Relaxed structures from a DFT study of the fcc Ir(111) / 2 atomic planes of bcc Mo(110) / fcc Ir(111) junction

They can include metastable forms and reference structures, such as a clean host or a free molecule. Learned potentials proposed many of the starting structures, and made any amorphous part.

The stack (Ir150Mo28), relaxed in r2SCAN under constraints:
178
Lattice="8.1663 0 0 1.4116 11.8504 0 0 0 38" pbc="T T F"
Ir 1.337 0.775 6.5
Ir 4.059 0.775 6.5
Ir 6.781 0.775 6.5
Ir 2.708 3.145 6.5
Ir 5.43 3.145 6.5
Ir 8.152 3.145 6.5
Ir 1.357 5.515 6.5
Ir 4.079 5.515 6.5
Ir 6.801 5.515 6.5
Ir 2.728 7.885 6.5
Ir 5.45 7.885 6.5
Ir 8.173 7.885 6.5
Ir 1.377 10.255 6.5
Ir 4.099 10.255 6.5
Ir 6.822 10.255 6.5
Ir 1.345 2.353 8.715
Ir 4.067 2.353 8.715
Ir 6.79 2.353 8.715
Ir 2.717 4.723 8.715
Ir 5.439 4.723 8.715
Ir 8.161 4.723 8.715
Ir 1.366 7.093 8.715
Ir 4.088 7.093 8.715
Ir 6.81 7.093 8.715
Ir 2.737 9.463 8.715
Ir 5.459 9.463 8.715
Ir 8.181 9.463 8.715
Ir 4.108 11.833 8.715
Ir 6.83 11.833 8.715
Ir 9.552 11.833 8.715
Ir 2.703 1.559 10.895
Ir 5.427 1.559 10.896
Ir 8.147 1.556 10.908
Ir 1.354 3.928 10.903
Ir 4.075 3.929 10.901
Ir 6.793 3.93 10.902
Ir 2.726 6.303 10.908
Ir 5.446 6.305 10.906
Ir 8.168 6.3 10.909
Ir 1.376 8.671 10.908
Ir 4.098 8.675 10.909
Ir 6.817 8.674 10.91
Ir 2.746 11.04 10.904
Ir 5.468 11.038 10.897
Ir 8.189 11.037 10.906
Ir 1.346 0.765 13.116
Ir 4.064 0.77 13.125
Ir 6.784 0.762 13.118
Ir 2.713 3.143 13.111
Ir 5.434 3.144 13.114
Ir 8.152 3.142 13.114
Ir 1.363 5.512 13.123
Ir 4.087 5.515 13.129
Ir 6.805 5.513 13.123
Ir 2.737 7.882 13.135
Ir 5.461 7.882 13.134
Ir 8.184 7.878 13.129
Ir 1.394 10.246 13.136
Ir 6.836 10.246 13.123
Ir 4.11 10.252 13.128
Ir 2.72 0 15.379
Ir 4.058 2.324 15.352
Ir 6.768 2.343 15.381
Ir 1.333 2.355 15.357
Ir 2.708 4.715 15.381
Ir 5.428 4.71 15.396
Ir 8.147 4.712 15.397
Ir 1.372 7.087 15.404
Ir 4.094 7.087 15.408
Ir 6.807 7.09 15.406
Ir 2.772 9.48 15.428
Ir 5.461 9.485 15.409
Ir 8.194 9.457 15.392
Ir 6.8 11.847 15.379
Ir 9.544 11.833 15.374
Mo 1.37 0.781 17.52
Mo 2.733 3.031 17.523
Mo 8.108 3.094 17.548
Mo 1.437 10.29 17.548
Mo 6.698 0.732 17.564
Mo 5.33 3.036 17.575
Mo 1.346 5.466 17.554
Mo 4.048 5.471 17.566
Mo 6.76 5.5 17.563
Mo 2.754 7.905 17.573
Mo 5.45 7.94 17.571
Mo 8.188 7.894 17.557
Mo 6.845 10.308 17.556
Mo 4.167 10.42 17.678
Mo 4.455 1.858 19.855
Mo 1.777 1.97 19.976
Mo 7.185 1.988 19.984
Mo 3.172 4.338 19.961
Mo 5.868 4.373 19.959
Mo 8.6 4.384 19.976
Mo 1.861 6.778 19.97
Mo 4.574 6.807 19.967
Mo 7.276 6.812 19.979
Mo 3.292 9.242 19.958
Mo 5.889 9.247 20.01
Mo 8.68 9.184 19.985
Mo 1.924 11.546 19.969
Mo 7.252 11.497 20.012
Ir 0.428 2.821 22.141
Ir 3.161 2.793 22.123
Ir 5.85 2.798 22.104
Ir 1.815 5.188 22.126
Ir 4.528 5.191 22.124
Ir 7.25 5.191 22.129
Ir 3.194 7.568 22.137
Ir 8.641 7.566 22.135
Ir 1.822 0.431 22.153
Ir 4.491 0.428 22.154
Ir 7.244 0.445 22.158
Ir 5.914 7.563 22.152
Ir 1.854 9.936 22.151
Ir 7.289 9.923 22.175
Ir 4.564 9.955 22.181
Ir 1.786 2.032 24.409
Ir 4.512 2.026 24.404
Ir 7.228 2.033 24.397
Ir 3.161 4.396 24.398
Ir 5.885 4.396 24.397
Ir 8.604 4.4 24.404
Ir 1.817 6.765 24.41
Ir 4.535 6.764 24.404
Ir 7.259 6.766 24.409
Ir 3.187 9.135 24.419
Ir 5.909 9.135 24.421
Ir 8.636 9.136 24.418
Ir 1.838 11.516 24.414
Ir 4.558 11.508 24.407
Ir 7.276 11.513 24.416
Ir 0.433 1.241 26.625
Ir 3.154 1.24 26.635
Ir 5.876 1.238 26.628
Ir 1.805 3.604 26.622
Ir 4.524 3.604 26.623
Ir 7.246 3.607 26.624
Ir 3.176 5.974 26.626
Ir 5.896 5.975 26.624
Ir 8.62 5.978 26.623
Ir 1.829 8.348 26.63
Ir 4.547 8.349 26.631
Ir 7.268 8.35 26.628
Ir 3.195 10.719 26.636
Ir 5.919 10.719 26.636
Ir 8.641 10.722 26.623
Ir 1.792 0.445 28.816
Ir 4.514 0.445 28.816
Ir 7.236 0.445 28.816
Ir 0.441 2.815 28.816
Ir 3.163 2.815 28.816
Ir 5.885 2.815 28.816
Ir 1.812 5.185 28.816
Ir 4.534 5.185 28.816
Ir 7.256 5.185 28.816
Ir 3.183 7.556 28.816
Ir 5.905 7.556 28.816
Ir 8.628 7.556 28.816
Ir 1.832 9.926 28.816
Ir 4.554 9.926 28.816
Ir 7.277 9.926 28.816
Ir 1.8 2.023 31.032
Ir 4.522 2.023 31.032
Ir 7.245 2.023 31.032
Ir 3.171 4.393 31.032
Ir 5.894 4.393 31.032
Ir 8.616 4.393 31.032
Ir 1.821 6.763 31.032
Ir 4.543 6.763 31.032
Ir 7.265 6.763 31.032
Ir 3.192 9.134 31.032
Ir 5.914 9.134 31.032
Ir 8.636 9.134 31.032
Ir 1.841 11.504 31.032
Ir 4.563 11.504 31.032
Ir 7.285 11.504 31.032

The stack (Ir150Mo28), relaxed in r2SCAN under constraints:
178
Lattice="8.1663 0 0 1.4116 11.8504 0 0 0 38" pbc="T T F"
Ir 1.337 0.775 6.5
Ir 4.059 0.775 6.5
Ir 6.781 0.775 6.5
Ir 2.708 3.145 6.5
Ir 5.43 3.145 6.5
Ir 8.152 3.145 6.5
Ir 1.357 5.515 6.5
Ir 4.079 5.515 6.5
Ir 6.801 5.515 6.5
Ir 2.728 7.885 6.5
Ir 5.45 7.885 6.5
Ir 8.173 7.885 6.5
Ir 1.377 10.255 6.5
Ir 4.099 10.255 6.5
Ir 6.822 10.255 6.5
Ir 1.345 2.353 8.715
Ir 4.067 2.353 8.715
Ir 6.79 2.353 8.715
Ir 2.717 4.723 8.715
Ir 5.439 4.723 8.715
Ir 8.161 4.723 8.715
Ir 1.366 7.093 8.715
Ir 4.088 7.093 8.715
Ir 6.81 7.093 8.715
Ir 2.737 9.463 8.715
Ir 5.459 9.463 8.715
Ir 8.181 9.463 8.715
Ir 4.108 11.833 8.715
Ir 6.83 11.833 8.715
Ir 9.552 11.833 8.715
Ir 2.706 1.56 10.908
Ir 5.43 1.562 10.909
Ir 8.148 1.564 10.91
Ir 1.354 3.929 10.905
Ir 4.079 3.929 10.903
Ir 6.799 3.929 10.897
Ir 2.723 6.298 10.904
Ir 5.446 6.301 10.894
Ir 8.169 6.3 10.896
Ir 1.367 8.67 10.904
Ir 4.096 8.669 10.906
Ir 6.815 8.671 10.902
Ir 2.743 11.041 10.91
Ir 5.469 11.043 10.909
Ir 8.188 11.042 10.906
Ir 1.347 0.768 13.128
Ir 4.067 0.767 13.131
Ir 6.792 0.77 13.133
Ir 2.72 3.135 13.129
Ir 5.437 3.136 13.12
Ir 8.166 3.141 13.125
Ir 1.363 5.506 13.114
Ir 4.087 5.506 13.109
Ir 6.805 5.514 13.125
Ir 2.727 7.882 13.116
Ir 5.457 7.884 13.114
Ir 8.174 7.882 13.12
Ir 1.378 10.253 13.126
Ir 4.103 10.253 13.125
Ir 6.833 10.251 13.136
Ir 1.351 2.359 15.399
Ir 4.081 2.358 15.404
Ir 6.795 2.365 15.4
Ir 2.72 4.725 15.361
Ir 5.462 4.74 15.359
Ir 8.133 4.744 15.362
Ir 1.335 7.09 15.382
Ir 4.072 7.093 15.352
Ir 6.795 7.066 15.376
Ir 8.169 9.426 15.429
Ir 2.722 9.458 15.397
Ir 5.448 9.463 15.384
Ir 4.109 11.836 15.409
Ir 6.838 11.828 15.415
Ir 9.547 11.828 15.413
Mo 1.345 5.493 17.526
Mo 4.177 5.537 17.518
Mo 5.428 7.832 17.527
Mo 2.664 7.851 17.544
Mo 1.327 0.821 17.566
Mo 4.072 0.801 17.571
Mo 6.783 0.825 17.577
Mo 2.751 3.2 17.554
Mo 5.501 3.284 17.589
Mo 8.154 3.282 17.567
Mo 1.327 10.231 17.573
Mo 4.071 10.242 17.559
Mo 6.796 10.194 17.571
Mo 8.028 7.725 17.67
Mo 6.225 4.582 19.839
Mo 4.797 2.05 19.938
Mo 7.493 2.078 19.949
Mo 8.768 9.009 19.931
Mo 7.492 11.454 19.948
Mo 2.057 2.035 19.957
Mo 3.476 4.431 19.954
Mo 0.72 4.456 19.983
Mo 1.964 6.722 19.962
Mo 4.792 6.768 19.984
Mo 6.159 9.006 19.99
Mo 3.373 9.081 19.971
Mo 2.043 11.481 19.955
Mo 4.794 11.455 19.958
Ir 0.682 1.22 22.111
Ir 3.416 1.219 22.107
Ir 6.136 1.218 22.106
Ir 2.072 3.587 22.127
Ir 4.813 3.611 22.082
Ir 7.499 3.614 22.115
Ir 3.417 5.963 22.143
Ir 6.167 5.983 22.131
Ir 2.05 8.33 22.138
Ir 3.434 10.696 22.12
Ir 6.161 10.695 22.131
Ir 8.878 10.69 22.117
Ir 8.839 5.982 22.158
Ir 4.781 8.334 22.16
Ir 7.505 8.305 22.16
Ir 2.06 2.007 24.387
Ir 4.779 2.012 24.382
Ir 7.503 2.012 24.384
Ir 0.711 4.375 24.393
Ir 3.437 4.375 24.38
Ir 6.149 4.382 24.388
Ir 2.07 6.743 24.398
Ir 4.797 6.745 24.4
Ir 7.513 6.752 24.39
Ir 3.439 9.123 24.403
Ir 6.167 9.124 24.405
Ir 8.887 9.126 24.404
Ir 2.092 11.492 24.395
Ir 4.817 11.493 24.392
Ir 7.541 11.495 24.388
Ir 2.043 0.429 26.607
Ir 4.768 0.433 26.607
Ir 7.487 0.434 26.61
Ir 0.693 2.803 26.606
Ir 3.418 2.8 26.608
Ir 6.139 2.805 26.605
Ir 2.064 5.166 26.61
Ir 4.788 5.17 26.613
Ir 7.509 5.168 26.619
Ir 3.434 7.537 26.608
Ir 6.155 7.539 26.621
Ir 8.879 7.538 26.62
Ir 2.079 9.91 26.614
Ir 4.806 9.909 26.612
Ir 7.527 9.909 26.614
Ir 0.685 1.222 28.8
Ir 3.407 1.222 28.8
Ir 6.129 1.222 28.8
Ir 2.056 3.592 28.8
Ir 4.778 3.592 28.8
Ir 7.5 3.592 28.8
Ir 3.427 5.962 28.8
Ir 6.149 5.962 28.8
Ir 8.871 5.962 28.8
Ir 2.076 8.333 28.8
Ir 4.798 8.333 28.8
Ir 7.52 8.333 28.8
Ir 3.447 10.703 28.8
Ir 6.169 10.703 28.8
Ir 8.892 10.703 28.8
Ir 2.048 2.014 31.015
Ir 4.77 2.014 31.015
Ir 7.492 2.014 31.015
Ir 0.697 4.385 31.015
Ir 3.419 4.385 31.015
Ir 6.141 4.385 31.015
Ir 2.068 6.755 31.015
Ir 4.79 6.755 31.015
Ir 7.512 6.755 31.015
Ir 3.439 9.125 31.015
Ir 6.161 9.125 31.015
Ir 8.883 9.125 31.015
Ir 2.088 11.495 31.015
Ir 4.81 11.495 31.015
Ir 7.532 11.495 31.015

The stack (Ir150Mo28), relaxed in r2SCAN under constraints:
178
Lattice="8.1663 0 0 1.4116 11.8504 0 0 0 38" pbc="T T F"
Ir 2.721 1.591 6.5
Ir 5.443 1.591 6.5
Ir 8.165 1.591 6.5
Ir 1.37 3.961 6.5
Ir 4.092 3.961 6.5
Ir 6.814 3.961 6.5
Ir 2.741 6.331 6.5
Ir 5.463 6.331 6.5
Ir 8.185 6.331 6.5
Ir 1.39 8.701 6.5
Ir 4.112 8.701 6.5
Ir 6.834 8.701 6.5
Ir 2.761 11.071 6.5
Ir 5.483 11.071 6.5
Ir 8.205 11.071 6.5
Ir 1.358 0.798 8.715
Ir 4.08 0.798 8.715
Ir 6.802 0.798 8.715
Ir 2.729 3.168 8.715
Ir 5.451 3.168 8.715
Ir 8.173 3.168 8.715
Ir 1.378 5.539 8.715
Ir 4.1 5.539 8.715
Ir 6.822 5.539 8.715
Ir 2.749 7.909 8.715
Ir 5.471 7.909 8.715
Ir 8.193 7.909 8.715
Ir 1.398 10.279 8.715
Ir 4.12 10.279 8.715
Ir 6.842 10.279 8.715
Ir 2.719 0.005 10.896
Ir 5.437 0.003 10.907
Ir 8.16 0.005 10.899
Ir 1.366 2.375 10.904
Ir 4.085 2.375 10.903
Ir 6.81 2.374 10.905
Ir 2.737 4.749 10.905
Ir 5.458 4.748 10.911
Ir 8.182 4.748 10.908
Ir 1.388 7.119 10.908
Ir 4.107 7.121 10.91
Ir 6.83 7.117 10.907
Ir 2.758 9.485 10.896
Ir 5.48 9.485 10.905
Ir 8.203 9.485 10.905
Ir 2.728 1.589 13.119
Ir 5.444 1.587 13.118
Ir 8.17 1.59 13.112
Ir 1.376 3.959 13.128
Ir 4.096 3.959 13.123
Ir 6.818 3.959 13.124
Ir 2.749 6.329 13.131
Ir 5.473 6.327 13.129
Ir 8.191 6.325 13.128
Ir 1.397 8.693 13.124
Ir 4.125 8.699 13.125
Ir 6.843 8.694 13.133
Ir 2.769 11.066 13.126
Ir 5.486 11.06 13.119
Ir 8.211 11.062 13.115
Ir 1.348 0.771 15.353
Ir 4.06 0.78 15.397
Ir 6.792 0.794 15.369
Ir 2.72 3.157 15.391
Ir 5.437 3.155 15.401
Ir 8.162 3.163 15.386
Ir 1.382 5.537 15.403
Ir 4.096 5.538 15.406
Ir 6.818 5.537 15.403
Ir 2.764 7.932 15.403
Ir 5.468 7.922 15.411
Ir 8.202 7.911 15.384
Ir 1.419 10.297 15.359
Ir 4.094 10.298 15.375
Ir 6.83 10.285 15.39
Mo 8.197 1.483 17.526
Mo 6.871 8.739 17.542
Mo 8.284 11.054 17.539
Mo 2.633 1.48 17.572
Mo 5.414 1.54 17.553
Mo 1.345 3.916 17.557
Mo 4.058 3.948 17.56
Mo 6.799 3.936 17.557
Mo 8.205 6.345 17.555
Mo 2.744 6.381 17.565
Mo 5.453 6.376 17.566
Mo 1.458 8.813 17.566
Mo 4.1 8.835 17.636
Mo 5.414 11.04 17.624
Mo 1.839 0.384 19.891
Mo 1.937 10.029 19.902
Mo 4.481 0.405 19.96
Mo 7.235 0.48 19.985
Mo 0.486 2.842 19.961
Mo 3.195 2.838 19.961
Mo 5.9 2.873 19.972
Mo 1.881 5.271 19.967
Mo 4.594 5.303 19.97
Mo 7.307 5.283 19.97
Mo 3.306 7.739 19.955
Mo 5.908 7.736 20
Mo 8.691 7.679 19.973
Mo 7.233 10.015 19.987
Ir 0.471 1.296 22.115
Ir 3.175 1.287 22.123
Ir 5.903 1.307 22.142
Ir 1.843 3.681 22.121
Ir 4.557 3.682 22.123
Ir 7.287 3.682 22.124
Ir 3.219 6.061 22.136
Ir 5.943 6.056 22.141
Ir 8.668 6.064 22.126
Ir 1.879 8.439 22.129
Ir 8.686 10.785 22.136
Ir 4.591 8.448 22.174
Ir 7.313 8.425 22.158
Ir 3.256 10.771 22.152
Ir 5.932 10.772 22.167
Ir 1.814 0.519 24.401
Ir 4.543 0.525 24.402
Ir 7.263 0.524 24.393
Ir 0.467 2.892 24.397
Ir 3.19 2.89 24.395
Ir 5.915 2.894 24.399
Ir 1.844 5.26 24.403
Ir 4.563 5.259 24.399
Ir 7.287 5.26 24.402
Ir 3.212 7.629 24.408
Ir 5.935 7.629 24.414
Ir 8.662 7.632 24.408
Ir 1.864 10.009 24.407
Ir 4.582 10.003 24.4
Ir 7.306 10.007 24.411
Ir 1.832 2.097 26.616
Ir 4.551 2.099 26.617
Ir 7.276 2.101 26.618
Ir 3.203 4.47 26.62
Ir 5.924 4.471 26.617
Ir 8.648 4.47 26.615
Ir 1.855 6.843 26.622
Ir 4.574 6.843 26.622
Ir 7.296 6.845 26.62
Ir 3.221 9.213 26.629
Ir 5.946 9.213 26.627
Ir 8.669 9.215 26.618
Ir 1.872 11.584 26.62
Ir 4.594 11.584 26.63
Ir 7.314 11.584 26.62
Ir 0.469 1.309 28.809
Ir 3.191 1.309 28.809
Ir 5.913 1.309 28.809
Ir 1.84 3.679 28.809
Ir 4.562 3.679 28.809
Ir 7.284 3.679 28.809
Ir 3.211 6.049 28.809
Ir 5.933 6.049 28.809
Ir 8.656 6.049 28.809
Ir 1.86 8.419 28.809
Ir 4.582 8.419 28.809
Ir 7.305 8.419 28.809
Ir 3.232 10.789 28.809
Ir 5.954 10.789 28.809
Ir 8.676 10.789 28.809
Ir 1.828 0.517 31.025
Ir 4.55 0.517 31.025
Ir 7.273 0.517 31.025
Ir 0.477 2.887 31.025
Ir 3.2 2.887 31.025
Ir 5.922 2.887 31.025
Ir 1.849 5.257 31.025
Ir 4.571 5.257 31.025
Ir 7.293 5.257 31.025
Ir 3.22 7.627 31.025
Ir 5.942 7.627 31.025
Ir 8.664 7.627 31.025
Ir 1.869 9.997 31.025
Ir 4.591 9.997 31.025
Ir 7.313 9.997 31.025

The stack (Ir150Mo28), relaxed in r2SCAN under constraints:
178
Lattice="8.1663 0 0 1.4116 11.8504 0 0 0 38" pbc="T T F"
Ir 1.337 0.775 6.5
Ir 4.059 0.775 6.5
Ir 6.781 0.775 6.5
Ir 2.708 3.145 6.5
Ir 5.43 3.145 6.5
Ir 8.152 3.145 6.5
Ir 1.357 5.515 6.5
Ir 4.079 5.515 6.5
Ir 6.801 5.515 6.5
Ir 2.728 7.885 6.5
Ir 5.45 7.885 6.5
Ir 8.173 7.885 6.5
Ir 1.377 10.255 6.5
Ir 4.099 10.255 6.5
Ir 6.822 10.255 6.5
Ir 1.345 2.353 8.715
Ir 4.067 2.353 8.715
Ir 6.79 2.353 8.715
Ir 2.717 4.723 8.715
Ir 5.439 4.723 8.715
Ir 8.161 4.723 8.715
Ir 1.366 7.093 8.715
Ir 4.088 7.093 8.715
Ir 6.81 7.093 8.715
Ir 2.737 9.463 8.715
Ir 5.459 9.463 8.715
Ir 8.181 9.463 8.715
Ir 4.108 11.833 8.715
Ir 6.83 11.833 8.715
Ir 9.552 11.833 8.715
Ir 2.703 1.56 10.909
Ir 5.429 1.563 10.91
Ir 8.148 1.563 10.908
Ir 1.354 3.934 10.91
Ir 4.078 3.929 10.909
Ir 6.8 3.933 10.91
Ir 2.725 6.297 10.904
Ir 5.449 6.298 10.902
Ir 8.17 6.298 10.895
Ir 1.373 8.668 10.894
Ir 4.092 8.667 10.907
Ir 6.815 8.671 10.893
Ir 2.738 11.04 10.905
Ir 5.466 11.039 10.906
Ir 8.186 11.041 10.901
Ir 1.341 0.772 13.126
Ir 4.063 0.774 13.128
Ir 6.791 0.775 13.132
Ir 2.719 3.136 13.132
Ir 5.442 3.14 13.134
Ir 8.164 3.141 13.135
Ir 1.372 5.505 13.124
Ir 4.093 5.503 13.129
Ir 6.808 5.508 13.122
Ir 2.734 7.874 13.116
Ir 5.456 7.876 13.11
Ir 8.174 7.884 13.119
Ir 1.379 10.255 13.117
Ir 4.096 10.254 13.114
Ir 6.826 10.257 13.111
Ir 1.34 7.108 15.337
Ir 6.83 7.111 15.344
Ir 8.163 9.436 15.341
Ir 1.344 2.35 15.414
Ir 6.802 2.344 15.418
Ir 4.076 2.353 15.413
Ir 2.736 4.723 15.398
Ir 5.467 4.738 15.422
Ir 8.165 4.738 15.41
Ir 4.086 7.09 15.368
Ir 2.705 9.461 15.391
Ir 5.434 9.467 15.355
Ir 4.093 11.826 15.405
Ir 6.823 11.831 15.389
Ir 9.536 11.808 15.419
Mo 1.387 5.612 17.549
Mo 2.652 7.846 17.538
Mo 5.508 7.912 17.517
Mo 6.785 10.167 17.521
Mo 6.75 0.711 17.581
Mo 1.284 0.752 17.577
Mo 4.031 0.766 17.563
Mo 2.725 3.172 17.566
Mo 5.47 3.179 17.577
Mo 8.166 3.203 17.583
Mo 4.157 5.571 17.568
Mo 6.912 5.707 17.638
Mo 1.235 10.081 17.632
Mo 4.02 10.209 17.558
Mo 8.103 7.935 18.882
Mo 1.998 1.979 19.949
Mo 7.455 1.955 19.935
Mo 6.188 4.434 19.913
Mo 0.681 4.484 19.942
Mo 1.97 11.336 19.917
Mo 4.765 1.945 19.951
Mo 3.443 4.38 19.953
Mo 2.057 6.709 20.027
Mo 4.91 6.742 19.982
Mo 3.261 8.986 19.963
Mo 6.062 9.08 20.005
Mo 7.516 11.29 19.972
Mo 4.725 11.41 19.957
Ir 7.549 8.245 22.023
Ir 6.113 1.146 22.105
Ir 0.66 1.152 22.099
Ir 3.385 1.157 22.104
Ir 2.045 3.53 22.102
Ir 4.776 3.528 22.101
Ir 7.493 3.535 22.101
Ir 3.433 5.899 22.149
Ir 6.163 5.915 22.141
Ir 3.409 10.633 22.122
Ir 8.863 10.609 22.146
Ir 8.832 5.916 22.155
Ir 2.032 8.285 22.177
Ir 4.773 8.268 22.17
Ir 6.139 10.644 22.154
Ir 2.039 1.947 24.385
Ir 4.761 1.945 24.382
Ir 7.486 1.95 24.375
Ir 0.697 4.317 24.378
Ir 3.416 4.308 24.379
Ir 6.135 4.312 24.384
Ir 2.063 6.678 24.403
Ir 4.791 6.683 24.397
Ir 7.501 6.697 24.374
Ir 3.423 9.052 24.394
Ir 6.158 9.054 24.387
Ir 8.86 9.056 24.379
Ir 2.075 11.432 24.393
Ir 4.793 11.431 24.393
Ir 7.524 11.429 24.394
Ir 2.022 0.368 26.602
Ir 4.752 0.366 26.601
Ir 7.472 0.367 26.605
Ir 0.676 2.743 26.599
Ir 3.4 2.736 26.599
Ir 6.124 2.739 26.599
Ir 2.048 5.108 26.604
Ir 4.775 5.106 26.603
Ir 7.494 5.113 26.602
Ir 3.419 7.474 26.605
Ir 6.141 7.478 26.613
Ir 8.864 7.476 26.616
Ir 2.059 9.844 26.607
Ir 4.791 9.843 26.598
Ir 7.507 9.847 26.612
Ir 0.669 1.16 28.794
Ir 3.391 1.16 28.794
Ir 6.113 1.16 28.794
Ir 2.04 3.53 28.794
Ir 4.762 3.53 28.794
Ir 7.484 3.53 28.794
Ir 3.411 5.9 28.794
Ir 6.133 5.9 28.794
Ir 8.856 5.9 28.794
Ir 2.06 8.27 28.794
Ir 4.782 8.27 28.794
Ir 7.505 8.27 28.794
Ir 3.432 10.64 28.794
Ir 6.154 10.64 28.794
Ir 8.876 10.64 28.794
Ir 2.032 1.952 31.009
Ir 4.754 1.952 31.009
Ir 7.476 1.952 31.009
Ir 0.681 4.322 31.009
Ir 3.403 4.322 31.009
Ir 6.125 4.322 31.009
Ir 2.052 6.692 31.009
Ir 4.774 6.692 31.009
Ir 7.496 6.692 31.009
Ir 3.423 9.062 31.009
Ir 6.145 9.062 31.009
Ir 8.867 9.062 31.009
Ir 2.072 11.432 31.009
Ir 4.794 11.432 31.009
Ir 7.516 11.432 31.009

The stack (Ir150Mo28), relaxed in r2SCAN under constraints:
178
Lattice="8.1663 0 0 1.4116 11.8504 0 0 0 38" pbc="T T F"
Ir 1.337 0.775 6.5
Ir 4.059 0.775 6.5
Ir 6.781 0.775 6.5
Ir 2.708 3.145 6.5
Ir 5.43 3.145 6.5
Ir 8.152 3.145 6.5
Ir 1.357 5.515 6.5
Ir 4.079 5.515 6.5
Ir 6.801 5.515 6.5
Ir 2.728 7.885 6.5
Ir 5.45 7.885 6.5
Ir 8.173 7.885 6.5
Ir 1.377 10.255 6.5
Ir 4.099 10.255 6.5
Ir 6.822 10.255 6.5
Ir 1.345 2.353 8.715
Ir 4.067 2.353 8.715
Ir 6.79 2.353 8.715
Ir 2.717 4.723 8.715
Ir 5.439 4.723 8.715
Ir 8.161 4.723 8.715
Ir 1.366 7.093 8.715
Ir 4.088 7.093 8.715
Ir 6.81 7.093 8.715
Ir 2.737 9.463 8.715
Ir 5.459 9.463 8.715
Ir 8.181 9.463 8.715
Ir 4.108 11.833 8.715
Ir 6.83 11.833 8.715
Ir 9.552 11.833 8.715
Ir 2.705 1.558 10.899
Ir 5.429 1.556 10.899
Ir 8.15 1.558 10.897
Ir 1.352 3.931 10.897
Ir 4.078 3.933 10.892
Ir 6.802 3.931 10.9
Ir 2.718 6.305 10.901
Ir 5.45 6.306 10.904
Ir 8.168 6.296 10.925
Ir 1.37 8.668 10.912
Ir 4.094 8.676 10.909
Ir 6.817 8.672 10.912
Ir 2.744 11.039 10.908
Ir 5.466 11.045 10.916
Ir 8.19 11.038 10.905
Ir 1.346 0.767 13.11
Ir 4.069 0.783 13.125
Ir 6.796 0.764 13.102
Ir 2.722 3.138 13.094
Ir 5.436 3.14 13.099
Ir 8.169 3.133 13.097
Ir 1.38 5.501 13.126
Ir 4.085 5.508 13.097
Ir 6.793 5.504 13.125
Ir 2.733 7.883 13.123
Ir 5.45 7.884 13.122
Ir 8.17 7.877 13.126
Ir 1.382 10.248 13.121
Ir 6.827 10.249 13.119
Ir 4.105 10.255 13.125
Ir 4.095 2.34 15.34
Ir 5.451 4.712 15.336
Ir 6.818 2.339 15.37
Ir 1.386 2.353 15.413
Ir 2.713 4.722 15.362
Ir 8.166 4.714 15.405
Ir 1.353 7.089 15.429
Ir 4.083 7.066 15.433
Ir 2.747 9.455 15.437
Ir 5.46 9.455 15.438
Ir 8.181 9.457 15.435
Ir 1.415 11.831 15.426
Ir 4.134 11.836 15.442
Ir 6.854 11.821 15.415
Ir 6.793 7.075 15.453
Mo 6.704 3.905 17.539
Mo 5.45 1.649 17.553
Mo 8.224 1.606 17.593
Mo 1.399 3.947 17.586
Mo 2.698 6.207 17.594
Mo 8.092 6.247 17.605
Mo 1.354 8.646 17.6
Mo 4.091 8.602 17.617
Mo 6.79 8.639 17.619
Mo 2.81 11.048 17.613
Mo 5.503 11.085 17.613
Mo 8.227 11.062 17.598
Mo 2.852 1.714 17.665
Mo 5.344 6.108 17.677
Mo 4.09 3.888 18.883
Mo 7.668 0.337 19.999
Mo 2.236 0.388 19.951
Mo 4.906 0.438 19.974
Mo 0.983 2.69 20.043
Mo 6.292 2.659 20.039
Mo 7.505 4.933 19.987
Mo 3.58 7.259 20.026
Mo 6.183 7.301 19.965
Mo 8.943 7.369 20
Mo 2.236 9.744 19.999
Mo 4.926 9.764 19.982
Mo 7.63 9.787 19.99
Mo 2.135 5.035 20.059
Ir 3.602 4.206 22.073
Ir 6.291 8.966 22.15
Ir 9.013 8.968 22.149
Ir 2.239 11.338 22.149
Ir 7.675 11.342 22.144
Ir 4.957 11.351 22.146
Ir 2.217 1.872 22.193
Ir 4.887 1.882 22.18
Ir 7.649 1.86 22.193
Ir 0.822 4.23 22.214
Ir 6.248 4.241 22.196
Ir 2.188 6.607 22.2
Ir 4.915 6.57 22.196
Ir 7.625 6.588 22.161
Ir 3.575 8.961 22.158
Ir 2.186 0.273 24.427
Ir 4.914 0.279 24.418
Ir 7.632 0.27 24.423
Ir 0.842 2.645 24.44
Ir 6.28 2.64 24.443
Ir 3.555 2.657 24.42
Ir 2.21 5.015 24.427
Ir 4.914 5.016 24.423
Ir 7.638 5.012 24.435
Ir 3.575 7.39 24.437
Ir 6.292 7.392 24.435
Ir 9.008 7.391 24.435
Ir 2.223 9.757 24.428
Ir 4.947 9.761 24.418
Ir 7.667 9.759 24.428
Ir 0.826 1.067 26.646
Ir 3.546 1.074 26.645
Ir 6.265 1.071 26.644
Ir 7.636 3.435 26.645
Ir 0.842 5.803 26.638
Ir 6.278 5.805 26.65
Ir 2.214 8.177 26.644
Ir 4.936 8.179 26.647
Ir 7.652 8.18 26.645
Ir 9.028 10.548 26.642
Ir 3.587 10.55 26.643
Ir 6.305 10.555 26.641
Ir 2.193 3.439 26.654
Ir 4.915 3.437 26.659
Ir 3.559 5.807 26.653
Ir 2.185 1.861 28.836
Ir 4.907 1.861 28.836
Ir 7.629 1.861 28.836
Ir 0.834 4.231 28.836
Ir 3.556 4.231 28.836
Ir 6.278 4.231 28.836
Ir 2.205 6.601 28.836
Ir 4.927 6.601 28.836
Ir 7.649 6.601 28.836
Ir 3.576 8.971 28.836
Ir 6.298 8.971 28.836
Ir 9.02 8.971 28.836
Ir 2.225 11.341 28.836
Ir 4.947 11.341 28.836
Ir 7.669 11.341 28.836
Ir 2.176 0.283 31.051
Ir 4.898 0.283 31.051
Ir 7.62 0.283 31.051
Ir 0.825 2.653 31.051
Ir 3.547 2.653 31.051
Ir 6.269 2.653 31.051
Ir 2.196 5.023 31.051
Ir 4.919 5.023 31.051
Ir 7.641 5.023 31.051
Ir 3.568 7.393 31.051
Ir 6.29 7.393 31.051
Ir 9.012 7.393 31.051
Ir 2.217 9.763 31.051
Ir 4.939 9.763 31.051
Ir 7.661 9.763 31.051
